Relaxed surfaces of Pd3Cu13 (Amm2)

Miller indices refer to the conventional cell with roughly a = 7.5 Å, b = 7.1 Å, c = 7.5 Å. A slab's termination, or an adsorbate's site, needn't be the most stable one. Unless it was free, the lattice is the bulk crystal's, which may come from another functional.

A (111) slab (26 Cu and 6 Pd atoms), relaxed in RPBE with the first 16 atoms held:
32
Lattice="5.29 0 0 0.12 9.1663 0 0 0 20.8227" pbc="T T F"
Cu 0.171 1.565 5.934
Cu 2.907 1.564 5.936
Cu 1.571 3.835 5.948
Pd 1.652 8.478 5.949
Cu 4.185 3.814 5.998
Pd 0.232 6.091 5.952
Cu 2.897 6.112 5.99
Cu 4.277 8.45 5.983
Pd 1.542 2.285 8.038
Cu 0.14 0.005 8.106
Cu 2.853 0 8.113
Cu 4.166 2.293 8.062
Cu 0.201 4.595 8.096
Cu 2.894 4.616 8.067
Cu 1.587 6.919 8.1
Cu 4.202 6.897 8.113
Cu 1.472 0.747 10.231
Cu 4.095 0.748 10.231
Cu 2.804 3.055 10.238
Pd 1.56 5.417 10.244
Cu 4.179 5.399 10.231
Cu 0.213 7.687 10.218
Cu 2.914 7.682 10.222
Pd 0.126 3.038 10.28
Cu 2.783 1.562 12.32
Cu 0.11 1.533 12.386
Cu 1.494 3.832 12.386
Cu 4.085 3.852 12.365
Cu 0.158 6.118 12.366
Cu 2.885 6.12 12.391
Pd 1.549 8.41 12.386
Cu 4.193 8.417 12.352

A (111) slab with O2H added as an adsorbate (52 Cu, 1 H, 2 O and 12 Pd atoms), relaxed in RPBE with the first 32 atoms held:
67
Lattice="-5.17 9.1663 0 -10.5801 0 0 0 0 20.8227" pbc="T T F"
Cu -10.409 1.565 5.934
Cu -7.673 1.564 5.936
Cu -5.119 1.565 5.934
Cu -2.383 1.564 5.936
Cu -9.009 3.835 5.948
Cu -3.719 3.835 5.948
Pd -14.218 8.478 5.949
Pd -8.928 8.478 5.949
Cu -11.685 3.814 5.998
Cu -6.395 3.814 5.998
Cu -12.973 6.112 5.99
Pd -10.349 6.091 5.952
Cu -7.683 6.112 5.99
Pd -5.059 6.091 5.952
Cu -11.593 8.45 5.983
Cu -6.303 8.45 5.983
Pd -9.038 2.285 8.038
Pd -3.748 2.285 8.038
Cu -10.44 0.005 8.106
Cu -7.727 0 8.113
Cu -5.15 0.005 8.106
Cu -2.437 0 8.113
Cu -11.705 2.293 8.062
Cu -6.415 2.293 8.062
Cu -12.977 4.616 8.067
Cu -10.379 4.595 8.096
Cu -7.687 4.616 8.067
Cu -5.089 4.595 8.096
Cu -14.283 6.919 8.1
Cu -11.668 6.897 8.113
Cu -8.993 6.919 8.1
Cu -6.378 6.897 8.113
Cu -9.117 0.762 10.227
Cu -6.48 0.763 10.226
Cu -3.815 0.766 10.225
Cu -1.202 0.767 10.224
Cu -2.489 3.065 10.234
Cu -11.691 5.411 10.229
Pd -3.728 5.425 10.238
Cu -12.959 7.695 10.233
Cu -10.366 7.699 10.218
Cu -7.662 7.682 10.249
Cu -5.081 7.702 10.222
Pd -10.449 3.057 10.296
Cu -7.78 3.086 10.259
Pd -5.176 3.06 10.297
Pd -9.014 5.426 10.278
Cu -6.406 5.41 10.257
Cu -7.793 1.534 12.278
Cu -2.516 1.584 12.332
Cu -10.473 6.168 12.343
Cu -5.079 6.167 12.345
Cu -10.5 1.533 12.389
Cu -5.173 1.543 12.391
Cu -6.413 3.827 12.425
Cu -3.782 3.85 12.394
Cu -11.815 3.872 12.369
Cu -13.001 6.14 12.401
Cu -7.66 6.224 12.449
Pd -14.325 8.439 12.397
Cu -11.684 8.44 12.362
Pd -9.044 8.451 12.381
Cu -6.387 8.462 12.356
Cu -9.213 3.786 12.463
O -7.795 4.585 13.685
O -7.656 4.645 15.235
H -7.691 3.688 15.429

A (111) slab with O2H added as an adsorbate (52 Cu, 1 H, 2 O and 12 Pd atoms), relaxed in RPBE with the first 32 atoms held:
67
Lattice="-5.17 9.1663 0 -10.5801 0 0 0 0 20.8227" pbc="T T F"
Cu -10.409 1.565 5.934
Cu -7.673 1.564 5.936
Cu -5.119 1.565 5.934
Cu -2.383 1.564 5.936
Cu -9.009 3.835 5.948
Cu -3.719 3.835 5.948
Pd -14.218 8.478 5.949
Pd -8.928 8.478 5.949
Cu -11.685 3.814 5.998
Cu -6.395 3.814 5.998
Cu -12.973 6.112 5.99
Pd -10.349 6.091 5.952
Cu -7.683 6.112 5.99
Pd -5.059 6.091 5.952
Cu -11.593 8.45 5.983
Cu -6.303 8.45 5.983
Pd -9.038 2.285 8.038
Pd -3.748 2.285 8.038
Cu -10.44 0.005 8.106
Cu -7.727 0 8.113
Cu -5.15 0.005 8.106
Cu -2.437 0 8.113
Cu -11.705 2.293 8.062
Cu -6.415 2.293 8.062
Cu -12.977 4.616 8.067
Cu -10.379 4.595 8.096
Cu -7.687 4.616 8.067
Cu -5.089 4.595 8.096
Cu -14.283 6.919 8.1
Cu -11.668 6.897 8.113
Cu -8.993 6.919 8.1
Cu -6.378 6.897 8.113
Cu -9.112 0.762 10.225
Cu -6.488 0.762 10.221
Cu -7.779 3.065 10.236
Pd -9.021 5.43 10.248
Cu -6.406 5.412 10.235
Cu -12.959 7.69 10.215
Cu -10.373 7.701 10.218
Cu -7.669 7.691 10.229
Cu -5.08 7.7 10.216
Cu -3.808 0.772 10.257
Cu -1.206 0.767 10.252
Pd -10.465 3.062 10.291
Pd -5.159 3.056 10.293
Cu -2.491 3.07 10.272
Cu -11.698 5.399 10.254
Pd -3.737 5.422 10.261
Cu -7.802 1.574 12.324
Cu -10.418 1.527 12.368
Cu -5.236 1.509 12.362
Cu -2.481 1.498 12.377
Cu -9.07 3.85 12.392
Cu -11.697 3.892 12.443
Cu -6.516 3.869 12.367
Cu -10.407 6.14 12.373
Cu -7.702 6.127 12.411
Cu -12.969 6.181 12.368
Cu -5.157 6.15 12.367
Pd -14.325 8.418 12.379
Cu -11.683 8.427 12.353
Pd -9.039 8.4 12.389
Cu -6.388 8.41 12.356
Cu -3.899 3.906 12.463
O -2.508 3.099 13.704
O -2.414 3.212 15.239
H -3.049 2.513 15.488

A (111) slab with O2H added as an adsorbate (52 Cu, 1 H, 2 O and 12 Pd atoms), relaxed in RPBE with the first 32 atoms held:
67
Lattice="-5.17 9.1663 0 -10.5801 0 0 0 0 20.8227" pbc="T T F"
Cu -10.48 1.538 5.93
Cu -5.19 1.538 5.93
Cu -9.099 3.838 5.925
Cu -3.809 3.838 5.925
Cu -11.793 3.855 5.939
Cu -6.503 3.855 5.939
Cu -12.999 6.125 5.924
Cu -10.434 6.125 5.945
Cu -7.709 6.125 5.924
Cu -5.144 6.125 5.945
Pd -14.334 8.415 5.948
Pd -9.044 8.415 5.948
Cu -7.811 1.565 5.987
Cu -2.521 1.565 5.987
Cu -11.69 8.418 5.969
Cu -6.4 8.418 5.969
Pd -10.466 3.048 8.036
Pd -5.176 3.048 8.036
Cu -9.113 0.764 8.096
Cu -6.498 0.758 8.071
Cu -3.823 0.764 8.096
Cu -1.208 0.758 8.071
Cu -7.783 3.063 8.058
Cu -2.493 3.063 8.058
Cu -11.705 5.397 8.068
Pd -9.038 5.422 8.069
Cu -6.415 5.397 8.068
Pd -3.748 5.422 8.069
Cu -12.961 7.682 8.108
Cu -10.387 7.685 8.113
Cu -7.671 7.682 8.108
Cu -5.097 7.685 8.113
Cu -6.423 2.278 10.233
Cu -12.994 4.609 10.225
Cu -10.372 4.603 10.227
Cu -7.693 4.607 10.223
Cu -5.092 4.598 10.223
Cu -14.301 6.904 10.237
Cu -11.665 6.884 10.22
Cu -9.005 6.903 10.237
Cu -6.373 6.896 10.233
Cu -12.912 9.148 10.204
Cu -7.611 9.148 10.228
Cu -15.627 9.16 10.243
Cu -10.329 9.16 10.208
Cu -11.712 2.263 10.26
Pd -9.061 2.268 10.295
Pd -3.747 2.269 10.292
Cu -11.704 3.848 12.271
Cu -6.403 3.796 12.311
Cu -12.981 6.095 12.332
Cu -7.691 6.082 12.33
Cu -11.605 8.442 12.342
Cu -7.664 1.552 12.375
Cu -5.143 1.556 12.379
Cu -2.47 1.605 12.44
Cu -3.737 3.833 12.365
Cu -8.988 3.852 12.363
Pd -10.356 6.078 12.387
Pd -5.057 6.051 12.383
Cu -6.336 8.34 12.38
Pd -14.203 8.447 12.36
Pd -8.977 8.454 12.355
Cu -10.315 1.637 12.46
O -1.108 0.819 13.688
O -1.244 1.057 15.217
H -0.722 0.292 15.529
